Relaxed structures from a DFT study of Cl on C's site next to interstitial H in SiC (P63mc); 4H polytype, on the C site with 4 Si at 1.88 to 1.90 Å

They can include metastable forms, forms that only their symmetry keeps from distorting, and reference structures, such as a clean host or a free molecule. Many lattices were held, and may come from another functional. Learned potentials proposed many of the starting structures, and made any amorphous part.

A supercell with the defect (79 C, 1 Cl, 1 H and 80 Si atoms), relaxed in r2SCAN:
161
Lattice="-6.1558 10.6622 0 7.6948 -2.6655 -10.0772 -12.3116 -5.3311 0" pbc="T T T"
Si -6.153 -5.326 -10.073
Si -3.076 -5.332 -10.075
Si 0.003 -5.33 -10.074
Si -6.153 0 -10.075
Si -10.771 2.662 -10.071
Si -7.691 2.662 -10.07
Si -0.004 5.33 -10.068
H 1.538 -0.893 -9.581
C -6.143 -5.328 -8.183
C -3.072 -5.331 -8.188
C -7.688 -2.659 -8.187
C -4.614 -2.665 -8.189
C -1.54 -2.663 -8.197
C 1.539 -2.736 -8.194
C 4.619 -2.661 -8.192
C -9.236 -0.001 -8.192
C -6.157 0.003 -8.189
C -3.087 0 -8.193
C -0.059 0.033 -8.193
C 3.136 0.033 -8.185
C -10.771 2.668 -8.186
C -7.695 2.664 -8.188
C -4.618 2.66 -8.2
C -1.546 2.671 -8.188
C 1.537 2.662 -8.183
C -6.158 5.325 -8.191
C -3.078 5.327 -8.193
C -0.004 5.333 -8.181
Si 1.538 -0.892 -8.102
Si -4.606 -6.219 -7.558
Si -3.075 -3.554 -7.559
Si -0.01 -3.565 -7.557
Si -6.151 -3.55 -7.56
Si -7.695 -0.883 -7.565
Si -4.623 -0.888 -7.563
Si -1.556 -0.888 -7.569
Si 4.634 -0.886 -7.563
Si -9.233 1.774 -7.559
Si -6.156 1.778 -7.559
Si -3.084 1.779 -7.562
Si -0.013 1.79 -7.565
Si 3.089 1.792 -7.566
Si -4.617 4.432 -7.563
Si 1.535 4.444 -7.559
Si -3.069 7.098 -7.556
Si 0 7.109 -7.555
Si -7.691 4.438 -7.548
Si -1.548 4.445 -7.548
C -7.667 -6.216 -5.657
C -3.079 -3.551 -5.664
C -9.222 -3.518 -5.658
C -6.151 -3.548 -5.662
C -10.781 -0.887 -5.666
C -7.697 -0.875 -5.669
C -4.629 -0.89 -5.668
C -1.566 -0.891 -5.663
Cl 1.534 -0.888 -5.656
C -12.31 1.782 -5.661
C -9.236 1.773 -5.667
C -6.161 1.774 -5.665
C -3.083 1.774 -5.664
C -0.012 1.81 -5.661
C -10.759 4.442 -5.663
C -7.689 4.433 -5.66
C -4.618 4.402 -5.687
C -1.554 4.448 -5.655
C -6.213 7.098 -5.687
C -3.021 7.104 -5.688
Si -6.112 -5.321 -5.03
Si -4.609 -2.664 -5.038
Si -1.543 -2.676 -5.028
Si -10.778 -2.644 -5.024
Si -7.667 -2.627 -5.034
Si -9.243 0.003 -5.045
Si -6.161 0.008 -5.041
Si -3.113 0.006 -5.035
Si -13.846 2.656 -5.027
Si -10.768 2.662 -5.04
Si -7.697 2.665 -5.041
Si -4.624 2.66 -5.043
Si -1.569 2.702 -5.032
Si -9.214 5.33 -5.039
Si -6.119 5.323 -5.008
Si -3.129 5.334 -5.001
Si -0.014 5.333 -5.037
Si -8.97 -5.172 -4.928
Si -0.276 0.165 -4.924
Si -4.617 7.314 -4.78
C -4.613 -2.666 -3.153
C -12.308 0.001 -3.152
C -9.242 -0.007 -3.164
C -6.157 -0.002 -3.157
C -3.08 -0.005 -3.155
C -10.774 2.665 -3.156
C -7.702 2.654 -3.156
C -4.617 2.665 -3.151
C -9.236 5.334 -3.154
C -9.217 -5.316 -3.127
C -10.775 -2.664 -3.146
C -7.69 -2.659 -3.15
C -0.015 0.01 -3.123
C -13.853 2.663 -3.144
C -1.541 2.661 -3.147
C -12.305 5.333 -3.145
C -6.195 5.305 -3.128
C -3.044 5.303 -3.117
C -7.693 7.994 -3.145
C -4.619 8.027 -3.078
Si -4.619 6.186 -2.569
Si -10.773 -4.43 -2.508
Si -7.664 -4.424 -2.492
Si -12.319 -1.77 -2.515
Si -9.232 -1.773 -2.517
Si -6.147 -1.775 -2.521
Si -3.077 -1.779 -2.516
Si -13.846 0.875 -2.507
Si -10.773 0.888 -2.526
Si -7.706 0.88 -2.537
Si -4.614 0.886 -2.53
Si -1.566 0.903 -2.494
Si -12.308 3.55 -2.517
Si -15.387 3.55 -2.505
Si -9.235 3.556 -2.528
Si -6.168 3.553 -2.523
Si -3.07 3.551 -2.507
Si -10.763 6.22 -2.518
Si -7.697 6.206 -2.509
Si -6.16 8.879 -2.5
C -7.726 0.867 -0.661
C -4.586 0.869 -0.655
C -10.77 -4.447 -0.623
C -12.308 -1.777 -0.622
C -9.234 -1.784 -0.626
C -6.153 -1.791 -0.638
C -13.847 0.892 -0.616
C -10.778 0.888 -0.63
C -1.533 0.892 -0.613
C -15.384 3.557 -0.617
C -12.312 3.553 -0.628
C -9.244 3.561 -0.639
C -6.155 3.582 -0.649
C -3.066 3.553 -0.623
C -13.846 6.219 -0.614
C -10.77 6.22 -0.626
C -7.697 6.225 -0.615
C -4.613 6.211 -0.628
C -9.231 8.882 -0.623
C -6.161 8.886 -0.614
Si -12.312 0.002 -0.001
Si -9.243 -0.003 -0.014
Si -6.156 -0.01 -0.03
Si -3.072 -0.005 -0.006
Si -10.773 2.666 -0.009
Si -7.701 2.667 -0.036
Si -4.612 2.666 -0.028
Si -12.305 5.327 -0.002
Si -9.234 5.331 -0.002
Si -6.15 5.337 -0.013
Si -3.081 5.332 -0.007
Si -10.772 7.994 -0.001
Si -4.616 7.984 -0.009
